Relaxed structures from a DFT study of interstitial Zr inside the layer in free-standing monolayer 1T-ZrS2

They can include metastable forms and reference structures, such as a clean host or a free molecule. Learned potentials proposed many of the starting structures, and made any amorphous part.

A slab (S72Zr37, charge -1, net moment 1 μB), relaxed in r2SCAN+rVV10:
109
Lattice="22.0701 0 0 -11.035 19.1132 0 0 0 19" pbc="T T F"
S 2.467 1.426 7.205
S 5.797 1.174 7.712
S 3.914 4.433 7.713
S -0.093 4.215 7.854
S 7.542 4.354 7.922
S 1.856 7.458 7.886
S -7.43 16.926 7.851
S -3.648 16.992 7.885
S 9.315 1.111 7.962
S -1.901 7.389 7.953
S 5.619 7.512 7.962
S -3.726 10.591 7.995
S -0.027 10.606 7.956
S 3.695 10.634 8.032
S -5.586 13.773 7.952
S -1.863 13.787 7.956
S 1.831 13.8 8.046
S 0.023 16.997 8.032
S 12.925 1.074 8.143
S 18.374 4.119 8.118
S 11.147 4.293 8.096
S 16.548 7.394 8.091
S 9.291 7.507 8.096
S 12.921 7.46 8.139
S 14.678 10.633 8.09
S 7.392 10.657 8.142
S 12.755 13.852 8.115
S 14.778 4.211 8.199
S 11.035 10.693 8.198
S 5.5 13.817 8.214
S 3.681 16.968 8.214
Zr 0.58 0.336 8.281
S 16.587 0.958 8.34
S 9.122 13.886 8.338
S 7.271 16.941 8.481
S 20.181 0.701 8.584
S 10.697 17.127 8.582
Zr 3.914 0.133 8.978
Zr 2.072 3.324 8.981
Zr 5.664 3.27 9.237
Zr 7.441 0.03 9.327
Zr 0.035 6.347 9.286
Zr 3.746 6.43 9.328
Zr -5.521 15.97 9.284
Zr -1.847 9.532 9.401
Zr 1.819 9.542 9.388
Zr -3.704 12.748 9.4
Zr -0.04 12.719 9.427
Zr -1.862 15.918 9.387
Zr 11.036 0.001 9.498
Zr -1.831 3.174 9.502
Zr 9.266 3.221 9.456
Zr -3.664 6.348 9.5
Zr 7.422 6.415 9.456
Zr -5.517 9.557 9.498
Zr 5.519 9.557 9.498
Zr 3.615 12.7 9.54
Zr -7.369 12.766 9.498
Zr -9.202 15.94 9.498
Zr 1.771 15.894 9.541
Zr 12.899 3.197 9.609
Zr 11.077 6.396 9.568
Zr 14.741 6.366 9.597
Zr 9.218 9.573 9.608
Zr 12.884 9.583 9.596
Zr 16.558 3.145 9.714
Zr 7.291 12.685 9.669
Zr 11.002 12.767 9.712
Zr 3.596 19.085 9.669
Zr 5.373 15.845 9.762
Zr 8.965 15.791 10.02
Zr 7.123 18.982 10.021
S 0.34 1.987 10.418
S -9.144 18.414 10.416
S 3.766 2.174 10.518
S 1.915 5.23 10.661
S -5.549 18.157 10.658
Zr 10.457 18.779 10.719
S 7.357 2.146 10.783
S 5.537 5.298 10.784
S 0.002 8.423 10.799
S -3.74 14.904 10.798
S -1.718 5.263 10.884
S -3.641 8.482 10.907
S 3.646 8.458 10.854
S 1.746 11.608 10.9
S -5.51 11.72 10.906
S -1.884 11.655 10.857
S -0.109 14.822 10.9
S -7.336 14.995 10.881
S -1.888 18.041 10.853
S 11.015 2.118 10.965
S 9.206 5.315 10.95
S 12.9 5.328 11.041
S 16.622 5.343 11.046
S 7.342 8.481 10.964
S 11.064 8.509 11.04
S 14.763 8.524 11.001
S 5.418 11.603 11.034
S 12.938 11.725 11.044
S 1.722 18.004 11.035
S 14.685 2.123 11.112
S 18.466 2.189 11.148
S 9.181 11.657 11.111
S 3.495 14.76 11.075
S 11.13 14.899 11.146
S 7.122 14.681 11.285
S 5.239 17.941 11.286
S 8.569 17.69 11.795

A slab (S72Zr37, charge -1, net moment 1 μB), relaxed in r2SCAN+rVV10:
109
Lattice="22.0701 0 0 -11.035 19.1132 0 0 0 19" pbc="T T F"
S 19.89 1.36 7.577
S 11.122 16.542 7.575
S 7.331 16.974 7.746
S 16.41 1.157 7.87
S 9.206 13.633 7.87
S 5.518 13.738 7.888
S 1.823 13.794 7.942
S 3.622 17.023 7.888
S 12.823 1.105 8.026
S -3.684 10.615 8.035
S -0.001 10.596 8.006
S 3.69 10.571 8.006
S 7.368 10.552 8.027
S -1.859 13.814 8.005
S -0.036 17.024 8.005
S 9.165 1.098 8.131
S 11 4.254 8.134
S 14.684 4.273 8.06
S 18.406 4.28 8.06
S -1.808 7.414 8.058
S 1.861 7.39 8.096
S 5.533 7.388 8.132
S 9.183 7.4 8.134
S 12.854 7.422 8.103
S 16.538 7.432 8.068
S 11.042 10.581 8.059
S 14.705 10.606 8.068
S -5.519 13.841 8.057
S 12.909 13.8 8.059
S -3.705 17.03 8.095
S 0.138 4.179 8.206
S 7.318 4.225 8.236
S -7.347 17.144 8.205
Zr 10.623 18.872 8.161
S 5.46 1.08 8.305
S 3.665 4.189 8.306
S 1.697 0.98 8.687
Zr 18.269 0.053 9.115
Zr 9.182 15.795 9.117
Zr 5.508 15.923 9.231
Zr 14.679 0.005 9.406
Zr 16.548 3.215 9.448
Zr -0.006 12.739 9.416
Zr 3.671 12.742 9.37
Zr 7.344 12.711 9.406
Zr 11.058 12.724 9.448
Zr 1.835 15.922 9.37
Zr 11.035 0.001 9.499
Zr -1.787 3.097 9.5
Zr 12.871 3.192 9.532
Zr -3.661 6.343 9.5
Zr 14.72 6.382 9.521
Zr -5.517 9.558 9.5
Zr -1.851 9.557 9.478
Zr 1.836 9.563 9.467
Zr 5.518 9.557 9.5
Zr 9.2 9.551 9.533
Zr 12.887 9.557 9.521
Zr -3.684 12.732 9.478
Zr -7.373 12.772 9.499
Zr -1.835 15.922 9.466
Zr -9.247 16.018 9.5
Zr 9.201 3.193 9.629
Zr -0.021 6.39 9.552
Zr 3.692 6.404 9.595
Zr 7.365 6.372 9.629
Zr 11.042 6.375 9.583
Zr -5.512 15.899 9.551
Zr -3.644 19.109 9.593
Zr 5.528 3.191 9.768
Zr 1.856 3.319 9.883
Zr -7.233 19.06 9.882
S 9.341 18.136 10.31
S 7.372 14.926 10.694
S 5.577 18.035 10.693
Zr 0.418 0.238 10.836
S 18.383 1.97 10.793
S 3.719 14.89 10.764
S 10.898 14.936 10.794
S 14.741 2.084 10.903
S -1.873 5.314 10.94
S 16.555 5.274 10.942
S -3.669 8.508 10.932
S -0.005 8.534 10.94
S -5.501 11.682 10.932
S -1.818 11.693 10.896
S 1.853 11.715 10.865
S 5.503 11.726 10.868
S 9.176 11.724 10.904
S 12.844 11.701 10.942
S -7.369 14.835 10.94
S -3.647 14.842 10.939
S 0.036 14.861 10.865
S 1.872 18.017 10.868
S 11.072 2.091 10.993
S 12.895 5.3 10.993
S 7.347 8.544 10.994
S 11.038 8.518 10.994
S 14.72 8.499 10.964
S 3.669 8.562 10.973
S -1.785 18.01 10.973
S 7.415 2.091 11.111
S 9.214 5.32 11.057
S 5.518 5.376 11.111
S 1.83 5.481 11.129
S -5.373 17.958 11.128
S 3.706 2.139 11.253
S -0.086 2.569 11.424
S -8.85 17.754 11.425

A slab (S72Zr37, charge -2), relaxed in r2SCAN+rVV10:
109
Lattice="22.0701 0 0 -11.035 19.1132 0 0 0 19" pbc="T T F"
S 2.469 1.43 7.17
S 5.793 1.167 7.692
S 3.904 4.432 7.702
S -7.4 16.91 7.835
S 9.318 1.101 7.948
S -0.095 4.233 7.858
S 7.543 4.357 7.893
S 1.847 7.459 7.898
S -3.645 16.982 7.889
S -1.897 7.39 7.967
S 5.61 7.517 7.953
S -3.718 10.593 8.009
S -0.027 10.607 7.977
S 3.689 10.638 8.046
S -5.578 13.771 7.959
S -1.859 13.784 7.974
S 0.025 16.988 8.044
S 12.93 1.062 8.138
S 18.387 4.11 8.119
S 11.148 4.291 8.07
S 16.559 7.397 8.083
S 9.288 7.51 8.072
S 12.924 7.462 8.114
S 14.686 10.64 8.08
S 7.384 10.666 8.137
S 1.83 13.799 8.067
S 12.755 13.863 8.104
S 14.779 4.209 8.178
S 11.034 10.697 8.176
S 5.497 13.82 8.231
S 3.681 16.966 8.233
Zr 0.598 0.358 8.288
S 16.595 0.948 8.338
S 9.117 13.899 8.329
S 7.25 16.931 8.482
S 20.187 0.686 8.59
S 10.693 17.147 8.579
Zr 3.888 0.131 8.966
Zr 2.064 3.301 8.983
Zr 5.652 3.259 9.208
Zr 7.43 0.027 9.313
Zr 0.033 6.33 9.305
Zr 3.739 6.42 9.324
Zr -5.531 15.976 9.296
Zr 9.259 3.219 9.429
Zr 7.417 6.408 9.434
Zr -1.844 9.526 9.424
Zr 1.817 9.54 9.409
Zr -3.706 12.751 9.42
Zr -1.863 15.917 9.405
Zr 11.036 0.001 9.495
Zr 20.254 3.137 9.517
Zr -3.658 6.335 9.503
Zr 11.077 6.396 9.535
Zr -5.516 9.557 9.497
Zr 5.519 9.557 9.498
Zr -0.039 12.718 9.458
Zr -7.375 12.78 9.494
Zr -9.216 15.978 9.482
Zr 12.901 3.198 9.586
Zr 14.743 6.363 9.574
Zr 9.22 9.575 9.587
Zr 12.882 9.589 9.571
Zr 3.621 12.707 9.561
Zr 1.778 15.895 9.563
Zr 16.569 3.139 9.7
Zr 7.298 12.694 9.674
Zr 11.004 12.786 9.695
Zr 3.608 19.088 9.68
Zr 5.386 15.855 9.789
Zr 8.973 15.813 10.019
Zr 7.149 18.983 10.032
S 0.344 1.967 10.424
S -9.148 18.429 10.411
S 3.789 2.183 10.517
S 1.921 5.218 10.671
S -5.556 18.167 10.658
Zr 10.441 18.756 10.714
S 7.359 2.148 10.761
S 5.542 5.295 10.766
S 0.003 8.42 10.821
S -3.74 14.905 10.816
S 11.012 2.126 10.947
S -1.718 5.253 10.896
S 9.209 5.315 10.926
S -3.649 8.475 10.916
S 3.654 8.45 10.86
S 7.349 8.476 10.95
S 1.748 11.606 10.922
S -5.521 11.718 10.912
S -1.886 11.653 10.88
S -0.111 14.824 10.922
S -7.347 15.005 10.879
S -1.892 18.052 10.854
S 12.896 5.33 11.018
S 16.614 5.343 11.036
S 11.065 8.507 11.018
S 14.755 8.521 10.986
S 5.426 11.598 11.043
S 12.935 11.723 11.03
S 1.718 18.014 11.044
S 14.681 2.133 11.104
S 9.19 11.654 11.099
S 3.492 14.758 11.101
S 11.133 14.882 11.143
S 18.436 2.205 11.163
S 7.132 14.682 11.298
S 5.243 17.948 11.304
S 8.566 17.687 11.83

A slab (S72Zr37, charge -2, net moment 2 μB), relaxed in r2SCAN+rVV10:
109
Lattice="22.0701 0 0 -11.035 19.1132 0 0 0 19" pbc="T T F"
S 19.884 1.355 7.58
S 11.116 16.541 7.578
S 7.327 16.973 7.756
S 16.41 1.15 7.878
S 9.201 13.635 7.877
S 5.514 13.74 7.896
S 1.819 13.793 7.948
S 3.621 17.018 7.897
S 12.822 1.099 8.022
S -3.684 10.615 8.038
S -0.005 10.597 8.007
S 3.685 10.573 8.004
S 7.363 10.554 8.021
S -1.861 13.811 8.007
S -0.036 17.018 8.004
S 9.164 1.094 8.121
S 11 4.251 8.122
S 14.683 4.269 8.054
S 18.404 4.276 8.061
S -1.811 7.415 8.057
S 1.857 7.391 8.091
S 5.529 7.389 8.121
S 9.181 7.401 8.122
S 12.854 7.421 8.095
S 16.538 7.432 8.067
S 11.039 10.581 8.054
S 14.706 10.606 8.067
S -5.519 13.837 8.058
S 12.906 13.8 8.061
S -3.706 17.026 8.091
S 0.134 4.18 8.2
S 7.316 4.224 8.216
S -7.348 17.139 8.2
Zr 10.614 18.869 8.175
S 5.459 1.077 8.288
S 3.662 4.189 8.288
S 1.697 0.98 8.677
Zr 18.264 0.05 9.136
Zr 9.175 15.791 9.134
Zr 5.504 15.92 9.249
Zr 14.673 0.006 9.414
Zr 0 12.742 9.424
Zr 3.672 12.742 9.383
Zr 7.341 12.705 9.413
Zr 1.836 15.922 9.383
Zr 11.036 0 9.5
Zr -1.785 3.094 9.5
Zr 12.866 3.19 9.531
Zr 16.542 3.214 9.451
Zr -3.66 6.341 9.5
Zr -0.018 6.396 9.549
Zr 14.714 6.379 9.518
Zr 9.196 9.547 9.532
Zr -5.517 9.557 9.501
Zr -1.845 9.561 9.483
Zr 1.841 9.568 9.469
Zr 5.518 9.557 9.5
Zr 12.882 9.553 9.519
Zr -3.678 12.735 9.483
Zr 11.055 12.719 9.451
Zr -7.374 12.774 9.501
Zr -1.829 15.924 9.469
Zr -9.249 16.02 9.499
Zr 9.201 3.192 9.617
Zr 3.695 6.41 9.588
Zr 7.365 6.372 9.617
Zr 11.037 6.372 9.576
Zr -5.505 15.9 9.551
Zr -3.637 19.109 9.588
Zr 5.532 3.194 9.752
Zr 1.862 3.324 9.868
Zr -7.227 19.064 9.867
S 9.342 18.135 10.325
S 7.374 14.925 10.713
S 5.577 18.036 10.714
Zr 0.425 0.245 10.828
S 18.385 1.976 10.802
S 3.721 14.89 10.784
S 10.903 14.934 10.801
S 14.742 2.089 10.91
S -1.869 5.314 10.94
S 16.556 5.277 10.943
S -3.669 8.508 10.935
S -0.002 8.533 10.946
S -5.502 11.682 10.935
S -1.817 11.693 10.906
S 1.855 11.713 10.878
S 5.507 11.725 10.879
S 9.18 11.723 10.909
S 12.848 11.699 10.943
S -7.368 14.838 10.94
S -3.646 14.845 10.947
S 0.037 14.864 10.878
S 1.872 18.02 10.879
S 11.073 2.096 10.996
S 12.897 5.303 10.994
S 7.352 8.541 10.996
S 11.041 8.517 10.994
S 14.721 8.499 10.964
S 3.674 8.56 10.979
S -1.785 18.015 10.979
S 7.416 2.096 11.104
S 9.217 5.321 11.052
S 5.523 5.375 11.104
S 1.835 5.48 11.124
S -5.372 17.963 11.124
S 3.71 2.142 11.245
S -0.08 2.572 11.422
S -8.847 17.758 11.422

A slab (S72Zr37), relaxed in r2SCAN+rVV10:
109
Lattice="22.0701 0 0 -11.035 19.1132 0 0 0 19" pbc="T T F"
Zr 9.272 18.01 7.503
S 1.817 1.025 8.506
S 5.513 1.033 8.54
S 20.142 1.103 8.456
S -0.018 4.216 8.492
S 3.674 4.225 8.495
S 7.371 4.234 8.515
S -1.851 7.432 8.508
S 1.841 7.426 8.469
S 5.529 7.425 8.482
S 9.215 7.427 8.515
S -0.011 10.624 8.502
S 3.685 10.619 8.467
S 7.374 10.632 8.494
S 11.058 10.636 8.54
S 1.834 13.814 8.505
S 5.537 13.834 8.488
S 9.217 13.841 8.505
S 11.194 16.898 8.463
S 3.673 16.999 8.548
S 7.278 17.048 8.452
S 16.599 1.036 8.604
S 9.202 1.051 8.557
S 12.873 1.069 8.563
S 11.05 4.239 8.559
S 14.708 4.246 8.564
S 18.382 4.248 8.552
S 12.887 7.433 8.558
S 16.54 7.44 8.557
S -3.694 10.629 8.553
S 14.722 10.628 8.578
S -5.526 13.809 8.589
S -1.857 13.812 8.552
S 12.898 13.798 8.579
S -7.34 16.972 8.579
S -3.683 16.977 8.577
S -0.013 16.997 8.555
Zr 5.512 3.167 9.937
Zr 0.02 6.384 9.914
Zr 3.688 6.356 9.919
Zr 7.359 6.37 9.94
Zr 1.844 9.554 9.913
Zr 5.535 9.555 9.918
Zr 9.209 9.571 9.936
Zr 3.677 12.719 9.911
Zr 9.208 15.988 9.948
Zr 10.99 19.071 9.95
Zr 14.68 0.004 9.973
Zr 1.84 3.15 9.961
Zr -1.785 3.234 10.001
Zr 9.187 3.182 9.983
Zr 12.862 3.192 10.03
Zr 16.532 3.215 9.974
Zr -3.682 6.375 9.962
Zr 11.033 6.38 9.984
Zr 14.712 6.393 10.012
Zr -5.52 9.572 10.016
Zr -1.845 9.561 9.955
Zr 12.874 9.579 9.991
Zr -3.689 12.748 10.018
Zr -0.007 12.745 9.953
Zr -7.373 12.769 10.041
Zr 7.388 12.759 9.959
Zr 11.047 12.789 10.005
Zr -5.549 15.928 10.041
Zr -1.853 15.923 10.015
Zr 1.835 15.929 9.959
Zr 5.504 15.858 9.995
Zr -7.391 19.079 10.005
Zr -3.697 19.102 9.99
Zr -0.019 19.103 10.01
Zr 12.834 15.951 10.074
Zr 18.342 0.03 10.211
S 3.683 8.493 11.346
S 0.021 2.129 11.404
S 3.676 2.135 11.399
S 7.343 2.134 11.412
S 11.025 2.122 11.443
S 14.724 2.117 11.436
S -1.803 5.316 11.404
S 1.842 5.313 11.356
S 5.512 5.311 11.369
S 9.182 5.317 11.407
S 12.87 5.318 11.444
S 16.57 5.307 11.435
S -3.653 8.486 11.418
S 0.021 8.484 11.366
S 7.352 8.499 11.369
S 11.019 8.502 11.412
S -1.813 11.666 11.413
S 1.86 11.669 11.364
S 5.515 11.676 11.354
S 9.184 11.677 11.398
S 0.022 14.849 11.415
S 3.692 14.832 11.399
S 7.361 14.845 11.401
S 1.851 18.037 11.433
S -1.84 18.053 11.449
S 18.43 2.154 11.453
S 14.711 8.495 11.45
S -5.504 11.672 11.464
S 12.858 11.677 11.456
S -7.351 14.863 11.497
S -3.664 14.859 11.463
S 11.009 14.852 11.474
S 5.51 18.002 11.45
S 9.228 18.032 11.486
S -9.196 18.08 11.475
S -5.522 18.067 11.456

A slab (S72Zr37), relaxed in HSE06:
109
Lattice="22.0655 0 0 -11.0328 19.1093 0 0 0 19" pbc="T T F"
Zr 9.276 18.001 7.509
S 1.825 1.024 8.5
S 5.514 1.029 8.539
S 20.13 1.097 8.46
S -0.018 4.212 8.488
S 3.674 4.224 8.488
S 7.373 4.232 8.509
S -1.851 7.431 8.506
S 1.84 7.425 8.462
S 5.53 7.424 8.474
S 9.216 7.424 8.509
S -0.012 10.624 8.501
S 3.685 10.619 8.463
S 7.373 10.631 8.488
S 11.06 10.635 8.54
S 1.833 13.812 8.507
S 5.538 13.835 8.489
S 9.22 13.833 8.501
S 11.198 16.891 8.462
S 7.276 17.053 8.46
S 9.202 1.049 8.559
S 16.596 1.035 8.615
S 12.872 1.067 8.569
S 11.051 4.236 8.559
S 14.706 4.244 8.569
S 18.379 4.246 8.558
S 12.887 7.431 8.559
S 16.536 7.441 8.561
S -3.695 10.63 8.558
S 14.721 10.631 8.585
S -5.526 13.807 8.602
S -1.859 13.81 8.558
S 12.899 13.797 8.589
S -7.337 16.965 8.589
S -3.684 16.97 8.585
S -0.014 16.993 8.561
S 3.674 16.995 8.558
Zr 1.84 3.144 9.947
Zr 5.511 3.165 9.921
Zr 0.023 6.383 9.903
Zr 3.689 6.353 9.905
Zr 7.357 6.369 9.926
Zr -1.844 9.559 9.948
Zr 1.846 9.551 9.902
Zr 5.537 9.554 9.905
Zr 9.209 9.57 9.922
Zr -0.006 12.743 9.948
Zr 3.679 12.715 9.904
Zr 7.391 12.76 9.948
Zr 9.211 16.001 9.918
Zr 10.976 19.057 9.918
Zr 14.673 0.002 9.975
Zr -1.772 3.225 9.999
Zr 9.185 3.183 9.975
Zr 12.86 3.192 10.027
Zr 16.53 3.217 9.975
Zr -3.679 6.374 9.953
Zr 11.031 6.379 9.974
Zr 14.708 6.394 10.007
Zr -5.52 9.572 10.014
Zr 12.87 9.579 9.985
Zr -3.689 12.747 10.02
Zr -7.375 12.771 10.048
Zr 11.045 12.794 10
Zr 5.516 15.848 9.999
Zr -5.554 15.927 10.048
Zr -1.855 15.92 10.014
Zr 1.836 15.925 9.954
Zr -7.396 19.072 10
Zr -3.7 19.099 9.984
Zr -0.022 19.1 10.007
Zr 12.811 15.96 10.078
Zr 18.333 0.032 10.211
S 1.844 5.313 11.335
S 5.511 5.31 11.348
S 0.024 8.48 11.348
S 3.683 8.49 11.325
S 7.351 8.497 11.348
S 1.862 11.664 11.348
S 5.515 11.672 11.335
S 0.025 2.13 11.387
S 3.676 2.138 11.38
S 7.34 2.136 11.395
S 11.021 2.124 11.431
S 14.721 2.118 11.428
S 18.429 2.155 11.445
S -1.799 5.314 11.384
S 9.179 5.317 11.389
S 12.866 5.319 11.431
S 16.569 5.308 11.423
S -3.649 8.482 11.404
S 11.014 8.5 11.396
S 14.708 8.493 11.438
S -1.809 11.661 11.402
S 9.181 11.672 11.38
S 12.853 11.672 11.446
S 0.024 14.845 11.404
S 3.693 14.827 11.385
S 7.362 14.839 11.388
S 1.849 18.032 11.424
S 5.51 17.997 11.445
S -5.52 18.068 11.446
S -1.84 18.051 11.438
S -5.502 11.667 11.458
S 11.002 14.847 11.463
S -7.354 14.863 11.491
S -3.661 14.856 11.457
S 9.227 18.029 11.467
S -9.195 18.083 11.462

A slab (S72Zr37, charge +2), relaxed in HSE06:
109
Lattice="22.0655 0 0 -11.0328 19.1093 0 0 0 19" pbc="T T F"
S 19.903 1.407 7.625
S 11.172 16.53 7.631
S 7.418 17.02 7.804
S 16.426 1.186 7.935
S 0.011 10.603 7.95
S 9.242 13.632 7.942
S 1.853 13.809 7.906
S 5.564 13.754 7.905
S 3.661 17.049 7.904
S -1.852 7.424 8.012
S 1.869 7.393 8.043
S -3.708 10.601 7.997
S 3.718 10.577 7.981
S -5.532 13.795 8.022
S -1.846 13.818 7.953
S -0.016 17.04 7.983
S 9.163 1.108 8.139
S 12.837 1.119 8.07
S 14.667 4.275 8.131
S 18.34 4.318 8.084
S 5.543 7.382 8.137
S 16.486 7.429 8.091
S 7.39 10.558 8.073
S 11.035 10.567 8.137
S 14.675 10.566 8.096
S 12.909 13.724 8.095
S -3.697 17.03 8.05
Zr 10.543 18.825 8.109
S 0.081 4.176 8.185
S 10.988 4.254 8.198
S 9.178 7.392 8.2
S 12.831 7.41 8.177
S -7.375 17.089 8.193
S 5.429 1.068 8.299
S 3.641 4.166 8.296
S 7.293 4.211 8.268
S 1.584 0.913 8.688
Zr 18.263 0.092 9.16
Zr 9.211 15.77 9.165
Zr 5.522 15.927 9.224
Zr 0.016 12.748 9.343
Zr 3.684 12.749 9.336
Zr 1.85 15.925 9.336
Zr 14.674 0.006 9.437
Zr -1.835 9.587 9.397
Zr 1.852 9.583 9.406
Zr -3.647 12.727 9.402
Zr 7.342 12.705 9.442
Zr -1.808 15.921 9.412
Zr 11.033 0 9.498
Zr 16.486 3.241 9.538
Zr -1.913 3.314 9.495
Zr -3.715 6.436 9.495
Zr -0.016 6.453 9.451
Zr -5.516 9.555 9.5
Zr 5.517 9.555 9.497
Zr -7.317 12.674 9.506
Zr 11.049 12.657 9.547
Zr -9.119 15.796 9.505
Zr -5.452 15.869 9.461
Zr 12.841 3.188 9.585
Zr 3.691 6.404 9.555
Zr 14.681 6.383 9.597
Zr 9.182 9.527 9.59
Zr 12.868 9.522 9.601
Zr -3.641 19.104 9.56
Zr 9.184 3.184 9.659
Zr 7.35 6.361 9.659
Zr 11.018 6.361 9.654
Zr 5.512 3.182 9.772
Zr 1.822 3.339 9.835
Zr -7.229 19.018 9.839
S 9.449 18.197 10.312
S 3.74 14.899 10.727
S 7.391 14.943 10.701
S 5.604 18.041 10.698
S 18.408 2.02 10.806
S -1.797 11.7 10.821
S 1.856 11.718 10.796
S 0.045 14.856 10.798
S 10.952 14.933 10.814
Zr 0.49 0.284 10.891
S 14.73 2.079 10.948
S -1.875 5.386 10.905
S -3.641 8.544 10.903
S -0.001 8.543 10.86
S 3.644 8.552 10.922
S -5.452 11.681 10.909
S 5.49 11.727 10.858
S -7.306 14.792 10.916
S -3.632 14.835 10.868
S -1.803 17.99 10.926
S 1.87 18.001 10.857
S 11.049 2.07 11.013
S 12.879 5.291 11.044
S 16.564 5.315 10.978
S 7.315 8.533 11.014
S 11.021 8.506 11.047
S 14.741 8.509 11.002
S 9.164 11.716 10.954
S 12.884 11.686 10.987
S 7.373 2.061 11.093
S 9.18 5.3 11.09
S 5.47 5.356 11.091
S 1.792 5.479 11.056
S -5.392 17.924 11.063
S 3.617 2.09 11.194
S -0.139 2.58 11.369
S -8.869 17.703 11.375

A slab (S72Zr37, charge +2), relaxed in HSE06:
109
Lattice="22.0655 0 0 -11.0328 19.1093 0 0 0 19" pbc="T T F"
S 19.911 1.411 7.616
S 11.18 16.534 7.625
S 7.421 17.021 7.783
S 16.427 1.187 7.914
S 9.245 13.632 7.927
S 5.562 13.749 7.888
S 1.847 13.806 7.902
S 3.655 17.048 7.884
S -1.845 7.426 8.019
S -3.705 10.605 8.005
S 0.011 10.602 7.959
S 3.715 10.571 7.984
S -5.529 13.8 8.034
S -1.849 13.82 7.965
S -0.024 17.04 7.985
S 12.829 1.12 8.059
S 14.664 4.276 8.115
S 18.347 4.32 8.075
S 1.871 7.39 8.059
S 16.489 7.433 8.084
S 7.387 10.553 8.067
S 11.034 10.566 8.129
S 14.678 10.571 8.094
S 12.915 13.728 8.093
S -3.701 17.033 8.069
Zr 10.55 18.828 8.106
S 9.154 1.108 8.152
S 0.088 4.178 8.195
S 10.98 4.252 8.197
S 5.539 7.376 8.15
S 9.172 7.388 8.201
S 12.828 7.411 8.168
S -7.37 17.094 8.208
S 5.428 1.07 8.326
S 3.644 4.165 8.32
S 7.286 4.208 8.288
S 1.588 0.915 8.7
Zr 18.264 0.093 9.14
Zr 9.212 15.771 9.149
Zr 5.522 15.928 9.197
Zr 0.015 12.749 9.35
Zr 3.684 12.749 9.329
Zr 1.85 15.925 9.328
Zr 14.674 0.007 9.415
Zr -1.835 9.587 9.407
Zr 1.851 9.583 9.416
Zr -3.648 12.727 9.416
Zr 7.342 12.706 9.425
Zr -1.808 15.922 9.424
Zr 11.033 0.001 9.499
Zr 16.486 3.241 9.517
Zr -1.912 3.312 9.493
Zr -3.715 6.435 9.49
Zr -0.016 6.453 9.465
Zr -5.516 9.555 9.5
Zr 5.517 9.555 9.501
Zr -7.317 12.675 9.51
Zr 11.049 12.657 9.535
Zr -9.12 15.798 9.507
Zr -5.453 15.869 9.481
Zr 12.841 3.189 9.574
Zr 3.691 6.404 9.576
Zr 11.018 6.361 9.65
Zr 14.681 6.383 9.583
Zr 9.182 9.527 9.585
Zr 12.869 9.523 9.593
Zr -3.641 19.104 9.583
Zr 9.183 3.185 9.671
Zr 7.349 6.361 9.672
Zr 5.511 3.182 9.803
Zr 1.821 3.339 9.851
Zr -7.231 19.017 9.86
S 9.446 18.196 10.3
S 3.746 14.903 10.712
S 7.389 14.946 10.68
S 5.604 18.04 10.674
S 18.403 2.016 10.792
S -1.795 11.7 10.831
S 1.861 11.723 10.799
S 0.053 14.858 10.801
S 10.945 14.933 10.805
S 1.879 18.002 10.846
Zr 0.484 0.282 10.894
S 14.733 2.077 10.929
S -1.882 5.382 10.907
S -3.645 8.54 10.905
S -0.002 8.545 10.872
S 3.646 8.558 10.934
S -5.456 11.678 10.915
S 5.493 11.735 10.851
S 9.162 11.72 10.942
S -7.313 14.791 10.925
S -3.631 14.835 10.883
S -1.795 17.991 10.938
S 11.057 2.07 11.013
S 12.883 5.29 11.034
S 16.561 5.31 10.965
S 7.318 8.539 11.018
S 11.023 8.508 11.041
S 14.739 8.505 10.994
S 12.879 11.685 10.981
S 7.379 2.062 11.115
S 9.186 5.303 11.097
S 5.472 5.361 11.113
S 1.789 5.478 11.074
S -5.394 17.923 11.085
S 3.613 2.089 11.217
S -0.147 2.576 11.375
S -8.878 17.699 11.384
